Relaxed structures: Ca3Ir on amorphous HfO2

The learned potential PET-MAD made the oxide and the electrode by melting and quenching. DFT then relaxed the atoms toward forces of 0.1 eV/Å.

A periodic stack of oxide and electrode (Ca26Hf42Ir8O84), relaxed in r2SCAN:
160
Lattice="10.5 0 0 0 10.5 0 0 0 26.2429" pbc="T T T"
O 8.818 3.061 0.2
Hf 3.91 5.731 0.212
Hf 5.371 0.197 0.409
O 1.144 2.165 0.832
O 6.9 9.243 0.943
Hf 6.885 7.074 0.978
O 0.218 7.847 1.176
O 8.975 0.743 1.518
O 0.598 4.677 1.489
O 3.361 4.223 1.582
O 5.498 5.751 1.593
O 3.008 6.9 1.732
O 1.806 10.007 1.867
O 4.57 9.52 1.952
Hf 10.364 9.737 1.964
O 8.613 6.544 2.131
O 5.888 1.181 2.231
Hf 1.885 3.205 2.426
Hf 0.104 6.297 2.495
O 6.52 7.644 2.94
Hf 3.002 8.699 2.878
Hf 6.582 9.671 3.034
Hf 8.942 1.947 3.14
Hf 4.095 5.566 3.147
O 8.893 8.939 3.241
O 2.827 1.748 3.528
O 0.129 3.036 3.579
O 1.162 7.619 3.701
O 10.399 0.454 3.807
Hf 4.818 1.774 3.823
O 5.166 3.78 3.78
O 2.241 4.776 3.852
O 7.767 0.683 4.113
O 7.984 3.433 4.108
Hf 8.125 7.158 4.112
O 4.174 7.47 4.11
O 9.667 5.72 4.233
O 5.147 10.367 4.448
O 2.331 9.637 4.763
O 7.182 8.895 5.063
Hf 9.063 9.941 5.224
Hf 1.467 1.047 5.298
Hf 9.872 3.974 5.324
Hf 6.436 4.029 5.412
O 6.805 6.147 5.447
O 9.543 7.918 5.657
Hf 1.218 8.162 5.676
O 5.77 2.053 5.798
Hf 2.745 4.634 5.803
Hf 4.787 6.788 5.891
O 10.213 2.056 5.986
O 2.673 2.59 5.998
O 0.373 9.989 6.31
Hf 6.086 10.287 6.25
O 0.769 4.897 6.44
O 2.726 6.792 6.442
O 8.251 4.144 6.584
O 4.745 4.705 6.637
O 8.046 0.096 6.89
O 5.138 8.613 6.882
Ca 8.508 6.348 7.357
Ca 8.561 2.184 7.74
Ca 4.211 2.459 7.719
Ca 1.401 5.943 8.42
Ca 3.7 9.089 8.504
Ca 10.189 9.744 8.529
Ca 10.366 3.564 10.901
Ca 2.481 0.94 11.087
Ca 8.184 6.173 11.341
Ca 6.824 2.461 11.542
Ca 1.087 7.869 11.475
Ca 5.422 8.963 11.966
Ca 3.081 5.036 12.56
Ca 9.454 0.249 13.105
Ir 2.811 9.54 13.075
Ir 8.854 4.04 13.268
Ir 0.16 5.649 13.399
Ca 4.402 1.27 14.128
Ir 1.099 7.966 14.255
Ir 7.623 2.224 14.38
Ca 0.847 2.888 14.353
Ca 6.239 4.766 14.439
Ca 8.83 7.429 14.703
Ir 1.254 10.483 14.949
Ca 3.954 7.739 14.978
Ir 3.601 3.96 15.268
Ir 1.769 5.697 15.367
Ca 9.26 0.696 16.644
Ca 2.404 1.778 17.023
Ca 6.024 2.629 16.964
Ca 1.214 8.437 17.037
Ca 10.145 4.891 17.206
Ca 3.369 5.237 17.851
Ca 6.496 7.204 18.252
O 5.715 1.573 19.051
O 8.547 0.25 19.291
O 0.068 4.98 19.601
O 6.275 8.951 19.7
Hf 4.403 2.828 19.884
O 3.078 4.556 20.123
O 7.777 6.634 20.058
O 5.106 6.68 20.139
Hf 6.755 0.287 20.185
Hf 1.286 3.467 20.172
Hf 10.209 0.065 20.383
O 2.845 1.959 20.717
O 10.424 2.059 20.684
Hf 9.415 5.999 20.907
O 1.679 10.001 20.872
O 5.541 4.092 21.043
O 9.936 8.538 21.141
Hf 6.51 7.703 21.292
Hf 4.155 5.656 21.528
O 7.386 1.631 21.637
O 8.808 4.178 21.65
O 5.08 0.439 21.757
Hf 1.4 8.207 21.849
Hf 3.137 0.419 22.029
O 2.382 6.456 22
O 7.233 9.542 22.093
Hf 6.999 3.49 22.209
O 1.144 3.631 22.27
O 9.803 0.373 22.392
O 0.012 6.322 22.625
O 8.096 7.1 22.613
Hf 9.966 2.458 22.74
O 3.15 8.986 22.673
O 5.123 7.15 22.765
Hf 9.065 8.977 23.113
O 3.592 4.439 23.155
Hf 6.573 0.623 23.437
Hf 1.58 5.202 23.537
O 5.611 2.496 23.585
O 0.632 8.797 23.564
O 7.172 4.761 23.74
O 2.68 1.294 23.786
O 8.139 2.313 23.901
O 9.984 4.168 24.073
Hf 8.882 5.98 24.215
Hf 4.153 8.215 24.311
O 8.134 10.223 24.424
Hf 3.846 2.948 24.507
O 5.271 9.941 24.616
O 0.158 1.792 24.739
O 2.731 6.725 24.874
O 9.23 7.858 24.873
O 2.164 3.955 25.192
O 0.352 5.946 25.298
Hf 7.045 3.642 25.406
O 2.548 9.254 25.441
Hf 0.803 7.972 25.474
Hf 1.848 0.658 25.706
Hf 8.927 1.045 25.719
O 5.061 4.105 25.685
O 6.756 1.476 25.822
O 5.219 7.23 25.786
Hf 0.226 3.753 25.961
O 7.775 5.585 25.961
O 3.748 1.387 26.136
O 0.021 10.074 26.093

A periodic stack of oxide and electrode (Ca26Hf42Ir8O84), relaxed in r2SCAN:
160
Lattice="10.5 0 0 0 10.5 0 0 0 25.8905" pbc="T T T"
O 9.437 7.933 0.14
O 4.546 4.551 0.263
O 4.682 1.371 0.394
O 7.544 1.897 0.808
O 1.113 5.917 0.8
Hf 2.575 7.525 0.948
O 9.501 0.015 0.984
O 3.911 9.221 1.063
Hf 0.532 1.303 1.536
Hf 5.709 8.43 1.508
O 2.462 0.883 1.649
O 9.97 3.314 1.605
O 7.119 6.841 1.571
O 4.278 6.799 1.797
O 6.213 3.635 1.903
Hf 9.929 8.667 1.997
Hf 4.48 4.789 2.232
O 6.102 10.276 2.312
Hf 8.036 2.999 2.399
Hf 0.356 5.007 2.466
O 1.411 8.135 2.469
Hf 4.377 0.857 2.585
O 9.643 6.614 2.621
O 2.39 4.767 2.755
O 3.926 2.843 3.142
O 0.346 10.28 3.129
O 8.384 8.759 3.228
O 0.779 2.252 3.511
O 8.275 1.428 3.554
Hf 7.743 6.69 3.558
O 8.512 4.594 3.711
O 3.551 9.928 3.699
O 6.01 8.156 3.766
O 5.775 5.37 3.858
Hf 6.93 10.187 4.231
Hf 2.362 3.239 4.321
O 5.491 1.098 4.416
Hf 1.864 9.14 4.375
Hf 10.005 1.009 4.646
O 0.603 4.758 4.613
O 3.009 7.314 4.669
O 0.59 7.694 5.224
Hf 4.717 8.12 5.357
O 8.276 7.042 5.478
O 8.538 10.298 5.525
O 3.234 4.65 5.642
O 2.73 1.875 5.725
Hf 9.272 4.329 5.695
Hf 5.422 4.721 5.695
Hf 1.742 6.147 5.832
O 0.585 10.223 5.761
O 9.822 2.484 6.044
O 5.902 9.667 6.036
Hf 9.533 8.59 6.162
O 3.246 9.414 6.159
Hf 4.372 0.781 6.31
O 5.115 2.913 6.51
O 7.368 4.482 6.463
O 5.341 6.587 6.463
Ca 3.099 3.294 7.7
Ca 7.408 6.548 7.654
O 2.044 6.623 7.666
Ca 10.205 0.938 7.841
Ca 2.231 8.924 8.134
Ca 6.55 2.928 8.204
Ir 9.382 8.561 8.635
Ca 6.726 9.956 8.619
Ir 4.2 0.926 8.949
Ca 0.297 6.048 9.019
Ir 7.654 8 10.45
Ca 1.916 1.926 10.763
Ca 5.622 5.907 10.769
Ca 10.266 9.299 11.222
Ca 4.401 9.386 11.201
Ca 8.687 2.156 11.302
Ca 5.305 2.186 11.614
Ir 7.092 9.936 11.863
Ca 8.586 6.485 12.754
Ir 5.766 0.381 13.698
Ca 8.685 0.057 14.157
Ca 0.733 4.103 14.159
Ca 3.014 0.593 14.265
Ca 6.013 8.173 14.603
Ca 7.188 3.959 15.071
Ca 0.412 7.892 15.331
Ir 8.28 6.741 15.745
Ca 6.224 0.627 16.588
Ir 9.704 4.737 16.584
Ir 8.457 9.242 16.596
Ca 10.328 1.558 16.782
Ca 1.796 4.198 18.072
Ca 2.779 10.339 18.249
Ca 9.562 7.129 18.343
O 1.616 1.843 18.374
Ca 6.389 6.512 18.443
Hf 8.868 3.859 18.732
O 9.3 1.688 18.939
Hf 8.603 10.16 18.98
O 4.517 0.164 19.648
O 8.21 5.567 19.642
O 4.781 7.768 19.617
O 7.784 8.281 19.639
O 0.098 3.738 19.972
O 5.296 5.169 19.994
O 2.319 5.495 19.958
Hf 0.573 1.669 20.064
O 10.388 7.106 20.439
Hf 5.907 9.287 20.387
O 1.91 10.46 20.366
O 7.382 0.25 20.635
Hf 3.834 6.477 20.855
Hf 0.599 5.328 21.109
Hf 0.581 8.988 21.067
Hf 3.572 0.646 21.402
Hf 5.753 3.929 21.435
Hf 8.284 7 21.447
O 4.387 2.428 21.46
O 2.297 7.818 21.503
O 10.052 0.602 21.563
O 7.515 2.909 21.71
O 1.724 2.175 21.758
O 6.575 7.973 21.853
O 9.38 8.614 22.106
O 4.832 9.786 22.05
O 9.299 5.336 22.175
O 4.072 4.898 22.287
Hf 8.163 1.078 22.362
O 1.593 4.843 22.708
O 6.657 5.23 22.718
O 4.406 7.2 22.903
O 1.164 9.619 23.036
Hf 2.996 3.268 23.05
O 9.735 2.586 23.242
Hf 0.689 1.194 23.465
Hf 8.299 4.039 23.508
O 7.052 10.318 23.498
O 2.943 1.142 23.61
Hf 2.637 8.052 23.59
O 0.737 7.08 23.73
Hf 5.896 8.686 23.689
O 8.164 7.488 23.855
O 4.883 3.386 23.981
O 9.463 0.097 24.137
Hf 9.949 8.545 24.103
Hf 4.937 5.518 24.236
O 7.393 2.155 24.273
O 4.058 9.312 24.395
O 1.906 3.48 24.723
Hf 1.02 5.267 24.733
O 9.477 5.127 24.919
O 2.982 6.417 24.909
O 5.904 7.068 25.101
O 7.012 4.675 25.151
Hf 7.909 0.381 25.457
O 1.093 1.056 25.471
O 1.772 8.854 25.493
Hf 3.062 0.214 25.573
Hf 7.903 6.508 25.584
Hf 5.901 2.935 25.748
O 6.739 9.293 25.816

A periodic stack of oxide and electrode (Ca26Hf42Ir8O84), relaxed in r2SCAN:
160
Lattice="10.5 0 0 0 10.5 0 0 0 25.1962" pbc="T T T"
O 1.15 0.63 0.037
Hf 1.272 4.498 0.496
Hf 6.069 9.9 0.606
O 7.945 3.156 0.672
O 7.433 5.822 1.027
O 10.171 5.905 1.065
O 2.228 6.343 1.127
O 4.705 2.995 1.196
O 4.14 0.202 1.329
O 10.393 3.189 1.27
O 7.608 8.368 1.273
Hf 10.264 1.066 1.409
O 4.737 6.496 1.413
Hf 0.673 7.73 1.587
O 2.298 8.989 1.621
O 7.558 0.437 1.777
Hf 6.499 2.207 1.765
O 10.024 9.441 1.753
Hf 8.827 4.528 1.923
O 2.476 4.046 2.067
Hf 6.463 7.014 2.442
O 5.595 8.94 2.442
O 1.453 1.277 2.471
Hf 3.505 2.316 2.944
Hf 3.399 5.703 2.928
Hf 8.361 9.591 3.05
Hf 3.758 9.435 3.059
O 5.413 1.429 3.288
O 7.678 3.081 3.31
O 7.608 5.557 3.37
O 0.257 7.32 3.438
O 9.613 0.835 3.477
O 4.54 4.062 3.694
O 9.928 4.748 3.785
O 2.936 7.699 3.843
O 5.242 6.454 4.041
O 7.736 7.936 3.985
O 3.165 0.538 4.137
Hf 1.011 1.011 4.418
O 2.075 2.794 4.532
O 7.416 0.13 4.612
Hf 6.382 4.615 4.719
O 2.404 5.301 4.676
Hf 9.048 6.452 4.744
Hf 8.27 1.877 4.916
O 4.784 9.32 5.069
Hf 0.722 4.216 5.245
Hf 1.249 7.809 5.22
Hf 5.052 0.969 5.26
O 1.12 9.761 5.295
O 10.182 2.359 5.481
O 6.449 2.733 5.595
Hf 3.638 3.644 5.726
Hf 4.479 7.417 5.766
O 7.803 5.42 5.938
O 0.214 6.064 6.051
O 5.007 5.109 6.217
Ca 7.327 9.165 6.371
O 2.672 7.414 6.658
O 4.096 1.957 6.853
O 1.947 3.895 6.966
O 5.902 7.636 7.029
Ca 6.634 5.703 7.912
Ca 1.621 5.931 8.053
Ca 6.172 2.222 8.185
Ca 2.369 2.149 8.406
Ca 9.518 3.483 10.492
Ir 6.827 4.004 10.466
Ca 4.192 4.489 10.685
Ca 6.967 6.757 11.315
Ca 3.886 9.303 11.255
Ca 6.684 1.009 11.685
Ca 0.004 8.952 12.016
Ir 7.542 3.373 12.806
Ca 2.425 6.543 13.032
Ir 5.004 7.901 13.382
Ca 3.46 2.2 13.67
Ca 9.62 5.236 13.838
Ca 5.786 5.187 14.036
Ca 9.469 1.733 14.147
Ir 5.165 10.279 14.114
Ca 7.734 8.702 14.245
Ir 6.215 1.993 14.498
Ir 0.188 7.676 14.707
Ca 2.431 9.492 14.843
Ir 7.787 3.823 15.547
Ca 1.828 5.952 16.384
Ir 4.462 0.529 16.533
Ca 5.131 8.052 16.466
Ca 10.069 9.428 16.882
Ca 5.442 3.654 17.029
Ca 7.028 0.598 17.058
Ca 8.724 6.267 17.078
Ca 2.267 1.937 17.336
Ca 9.417 2.795 17.6
O 4.493 5.125 18.621
O 1.205 6.192 18.559
O 4.967 8.246 18.737
O 7.075 6.337 18.775
O 0.768 2.484 18.926
O 0.513 9.812 18.95
O 9.51 4.574 18.975
O 9.2 7.898 19.049
Hf 4.413 10.288 19.01
O 6.494 3.129 19.195
O 6.551 10.336 19.341
Hf 1.144 4.428 19.511
Hf 0.65 7.883 19.519
Hf 7.216 8.267 19.513
O 8.914 1.392 19.596
Hf 7.722 4.749 19.73
Hf 4.319 6.606 19.942
O 2.566 0.395 20.085
Hf 0.45 0.919 20.12
Hf 4.463 3.553 20.06
O 2.689 7.891 20.236
O 4.928 1.496 20.475
Hf 7.155 1.543 20.505
O 2.884 4.969 20.72
O 5.863 7.49 20.936
O 5.517 5.078 21.004
O 8.302 5.942 21.316
O 0.459 4.797 21.389
O 7.648 8.965 21.501
O 7.54 3.397 21.576
O 0.495 7.744 21.564
O 1.511 2.254 21.749
O 10.145 0.312 21.938
Hf 3.388 1.091 21.859
O 4.251 9.663 21.897
O 3.915 3.099 22.222
Hf 2.4 8.464 22.205
O 7.439 0.941 22.453
Hf 2.12 4.233 22.553
Hf 6.794 5.126 22.552
Hf 9.976 6.166 22.563
Hf 5.672 8.48 22.629
O 3.874 7.178 22.684
Hf 8.715 9.786 22.931
O 1.98 10.321 22.914
O 9.719 2.988 23.392
Hf 0.511 1.516 23.475
O 9.432 7.957 23.725
O 6.208 3.665 23.812
O 1.013 5.513 23.782
O 8.498 5.476 23.79
O 6.168 6.726 23.759
O 3.833 1.089 23.944
Hf 7.896 2.393 23.863
O 7.073 9.161 24.099
O 1.88 3.021 24.296
O 3.552 4.873 24.261
O 2.142 8.152 24.32
Hf 4.44 2.935 24.42
O 9.216 0.741 24.515
O 4.638 8.791 24.717
Hf 3.702 6.823 24.816
Hf 7.882 7.154 24.796
O 6.247 1.321 25.038
Hf 2.836 10.041 25.03

A periodic stack of oxide and electrode (Ca26Hf42Ir8O84), relaxed in r2SCAN:
160
Lattice="10.5 0 0 0 10.5 0 0 0 24.7321" pbc="T T T"
O 5 0.637 0.156
O 9.238 8.44 0.185
Hf 5.748 4.598 0.275
Hf 3.474 2.078 0.503
Hf 3.598 7.357 0.522
Hf 7.518 7.266 0.691
O 1.513 1.548 0.779
O 9.295 6.099 0.975
O 7.364 10.189 1.086
O 9.486 2.951 1.204
O 1.769 6.727 1.249
O 5 3.128 1.42
O 5.565 7.882 1.41
O 3.308 9.173 1.397
Hf 7.637 1.814 1.625
O 4.169 5.716 1.732
O 0.806 9.632 1.701
O 6.902 5.547 1.792
Hf 5.251 9.975 1.858
Hf 9.338 9.489 2.11
O 2.593 3.425 2.231
O 3.697 1.008 2.323
Hf 9.061 4.658 2.318
O 8.048 7.942 2.606
O 8.874 0.747 2.871
O 6.168 1.088 2.936
O 7.666 3.274 2.938
O 0.454 4.522 2.892
Hf 2.292 5.492 2.854
Hf 2.214 10.361 3.083
Hf 5.552 6.179 3.328
Hf 4.266 2.812 3.439
O 4.847 9.534 3.824
O 0.757 0.981 3.888
O 9.966 8.985 3.992
Hf 1.186 2.965 4.07
O 3.7 6.69 4.104
O 5.771 4.442 4.214
O 8.673 5.432 4.242
O 3.077 4.248 4.427
O 1.121 6.326 4.56
Hf 8.205 7.856 4.638
O 2.345 9.167 4.637
O 9.623 2.797 4.701
O 6.253 7.345 4.786
Hf 9.411 0.658 4.913
Hf 6.015 0.346 4.981
Hf 7.584 3.577 4.973
O 7.762 9.758 5.053
O 4.935 2.007 5.167
Hf 4.067 8.296 5.494
O 7.581 1.682 5.716
Hf 0.843 8.223 5.742
O 1.149 3.906 5.936
Hf 10.089 5.269 5.913
Hf 2.68 5.711 5.982
O 9.447 7.25 6.066
O 10.462 10.18 6.32
O 5.072 9.819 6.444
Ca 3.378 2.371 6.658
O 8.408 4.341 6.674
O 4.2 6.681 6.877
O 1.043 6.3 7.121
Ca 7.618 2.676 8.173
Ca 0.322 0.033 8.43
Ca 5.218 5.476 8.518
Ca 5.191 10.315 8.602
Ca 2.079 7.372 8.817
Ir 4.749 2.609 9.114
Ca 2.152 3.58 9.617
Ca 7.774 8.345 10.971
Ca 3.314 0.58 11.323
Ca 9.63 4.931 11.465
Ca 5.666 3.122 11.702
Ca 9.035 1.224 11.773
Ca 0.675 8.832 12.258
Ca 3.284 6.129 12.357
Ca 1.599 2.962 13.466
Ir 8.473 9.266 13.468
Ir 9.11 3.41 13.723
Ca 5.375 9.092 13.726
Ca 7.003 5.605 13.908
Ir 4.287 1.648 14.051
Ir 2.604 10.409 14.168
Ir 4.416 4.047 14.427
Ir 2.58 7.964 14.469
Ca 7.097 1.494 14.672
Ca 10.146 7.072 14.861
Ca 10.296 0.43 15.025
Ir 4.401 6.398 15.114
Ca 9.562 3.663 16.524
Ca 2.326 5.154 16.485
Ca 3.137 1.69 16.648
Ca 2.483 8.809 17.005
Ca 5.837 4.159 17.055
Ca 6.146 7.677 17.196
O 9.122 1.422 17.299
O 3.862 3.92 18.241
O 0.474 8.976 18.186
Hf 0.089 0.432 18.448
O 7.997 4.002 18.364
O 5.996 2.203 18.483
O 5.98 5.851 18.744
O 3.814 0.596 18.759
O 3.957 7.924 18.761
Hf 7.922 2.05 18.876
O 1.993 5.665 18.908
O 6.416 9.289 18.856
Hf 0.22 7.113 18.975
O 8.681 7.449 19.195
Hf 4.008 5.828 19.372
O 8.788 0.078 19.514
Hf 1.038 3.867 19.493
Hf 4.361 2.498 19.644
O 10.003 2.472 19.748
Hf 7.798 5.585 19.723
Hf 4.593 9.539 19.686
O 9.933 5.298 19.97
O 2.346 2.439 20.18
Hf 7.712 8.918 20.321
O 0.771 0.279 20.393
O 1.214 7.581 20.586
O 4.259 4.263 20.776
O 7.622 1.882 20.895
O 7.013 7.046 21.056
Hf 9.586 1.123 21.328
O 4.014 6.699 21.333
O 3.181 9.603 21.274
O 4.469 1.314 21.444
O 5.845 9.274 21.403
Hf 2.307 0.939 21.536
O 1.345 4.419 21.528
O 7.817 4.52 21.468
O 8.821 9.791 21.943
Hf 9.873 4.828 22.078
Hf 2.399 7.851 22.053
Hf 3.267 4.645 22.603
Hf 5.767 7.157 22.635
Hf 7.058 2.877 22.656
O 9.765 6.651 22.675
O 0.68 1.173 22.783
O 9.273 2.777 22.765
Hf 4.906 10.401 22.965
O 6.831 0.862 23.152
O 5.198 3.573 23.201
O 2.168 6.285 23.37
O 2.948 0.48 23.543
O 4.182 8.42 23.457
O 1.213 8.562 23.598
O 2.515 3.262 23.821
O 6.767 8.525 23.783
Hf 8.145 9.971 23.843
O 4.51 5.872 23.877
O 6.957 6.002 23.907
O 0.156 4.659 24.021
Hf 0.191 2.71 24.386
Hf 0.262 6.731 24.399
Hf 1.137 10.309 24.539
O 9.677 0.549 24.688
O 7.249 3.161 24.691

A periodic stack of oxide and electrode (Ca26Hf42Ir8O84), relaxed in r2SCAN:
160
Lattice="10.5 0 0 0 10.5 0 0 0 25.5979" pbc="T T T"
O 8.098 5.293 0.22
Hf 1.602 1.506 0.259
Hf 0.024 8.722 0.434
Hf 7.99 1.181 0.52
O 9.856 2.224 0.856
O 1.226 10.235 1.101
O 6.468 2.471 1.206
O 7.18 7.465 1.322
O 9.033 9.978 1.27
O 6.446 10.37 1.295
O 1.586 7.823 1.41
O 3.982 9.678 1.621
O 10.155 4.834 1.688
O 2.417 5.368 1.758
O 9.664 7.376 1.877
O 6.182 4.87 1.967
O 1.702 2.272 2.213
Hf 8.12 5.65 2.245
Hf 8.139 8.72 2.609
Hf 10.393 3.099 2.732
Hf 0.89 6.351 2.653
Hf 2.354 9.232 2.729
O 4.19 1.661 2.909
Hf 5.364 0.019 3.053
Hf 5.59 3.257 3.136
O 8.495 3.978 3.423
O 6.563 1.619 3.838
O 9.508 1.641 3.788
O 7.649 6.779 3.826
O 1.606 0.168 3.881
O 1.688 7.715 3.981
O 6.856 9.467 3.963
Hf 2.545 2.176 4.102
O 4.042 9.276 4.067
O 9.479 9.106 4.222
O 1.13 3.714 4.269
O 10.18 6.13 4.346
O 4.038 3.624 4.451
O 6.564 4.072 4.921
Hf 8.033 2.454 4.975
Hf 10.449 0.345 5.112
Hf 8.28 5.537 5.351
Hf 0.439 7.549 5.711
Hf 7.909 9.174 5.771
O 8.442 0.697 5.905
O 1.251 1.727 5.882
Hf 4.148 8.383 5.868
O 9.222 3.805 6.014
Hf 4.889 4.434 6.219
Hf 0.905 3.95 6.415
O 8.719 7.361 6.362
O 4.486 6.473 6.5
O 6.056 8.802 6.484
O 2.251 8.159 6.57
O 10.396 9.442 6.624
O 0.706 5.903 6.821
O 2.846 4.164 6.889
O 5.433 3.091 7.49
Ca 1.991 10.236 7.679
Ca 6.428 6.911 7.817
Ca 2.697 6.338 8.113
Ca 9.215 8.836 8.712
Ca 5.527 10.098 8.717
Ca 3.567 2.965 8.811
Ca 6.833 3.687 9.145
Ca 0.367 2.105 10.069
Ir 5.158 5.839 10.176
Ir 2.854 0.532 10.259
Ir 6.92 7.697 10.49
Ca 9.447 6.101 11.05
Ca 1.262 8.794 11.155
Ca 4.52 8.572 11.719
Ca 2.777 5.192 11.757
Ca 7.955 10.397 11.787
Ca 4.715 1.792 12.028
Ca 6.339 5.229 12.756
Ir 7.613 7.729 12.82
Ca 1.796 0.884 13.111
Ir 0.953 6.827 13.298
Ca 9.844 3.669 13.847
Ir 2.555 8.6 13.915
Ir 9.19 6.384 14.046
Ir 4.122 0.044 14.432
Ca 9.974 9.02 14.67
Ca 5.783 8.271 14.934
Ca 6.431 1.417 15.196
Ca 2.207 5.94 15.49
Ca 2.911 2.423 16.215
Ca 2.69 9.367 16.66
Ca 9.002 5.744 16.956
Ca 9.745 1.736 17.532
O 7.16 4.969 17.934
O 2.848 2.749 18.429
O 9.699 3.987 18.653
Ca 5.127 5.528 18.795
Hf 1.2 4.395 18.886
O 0.693 6.392 18.948
O 2.338 9.11 19.147
O 0.01 0.018 19.326
Hf 2.032 0.876 19.272
O 8.021 1.811 19.315
Hf 7.819 3.945 19.443
O 4.179 0.549 19.55
O 5.319 7.735 19.492
O 8.949 8.284 19.515
O 5.689 3.264 19.635
Hf 0.455 8.22 19.62
O 6.886 9.949 19.661
O 2.954 4.961 20.017
Hf 6.017 1.281 20.144
Hf 4.1 9.043 20.238
Hf 8.797 0.105 20.327
O 1.254 2.751 20.346
Hf 3.599 2.892 20.325
O 7.276 5.904 20.423
Hf 7.177 7.997 20.475
O 1.959 0.358 21.43
O 7.938 3.736 21.538
O 4.696 1.805 21.735
O 3.153 7.934 21.741
O 0.495 8.355 21.666
O 7.185 0.982 21.807
O 9.691 1.303 21.754
O 8.369 9.211 21.785
O 4.869 5.852 21.909
O 5.381 9.295 21.86
Hf 2.792 5.505 21.961
O 0.866 5.721 22.064
Hf 0.965 2.065 22.258
Hf 6.829 5.309 22.359
O 2.819 3.443 22.494
O 6.819 7.455 22.574
Hf 8.27 2.343 22.938
Hf 1.902 9.435 22.865
Hf 7.025 9.836 23.106
Hf 10.322 6.94 23.216
Hf 4.736 7.547 23.218
O 10.125 3.179 23.386
O 6.171 3.515 23.403
O 8.607 5.801 23.41
Hf 4.484 2.417 23.615
O 1.252 0.755 23.897
O 3.181 6.282 23.912
O 5.723 0.836 24.115
O 3.587 9.172 24.052
O 8.278 0.532 24.252
O 0.948 8.385 24.255
O 5.905 5.949 24.385
O 9.028 8.219 24.564
O 6.037 8.685 24.616
O 0.499 5.824 24.833
O 8.041 3.013 24.903
Hf 7.455 7.109 24.971
O 3.502 1.314 25.241
O 4.242 3.918 25.22
Hf 9.858 4.14 25.175
O 1.393 3.466 25.289
Hf 4.727 10.146 25.428
Hf 2.545 5.083 25.452
Hf 6.284 4.113 25.576
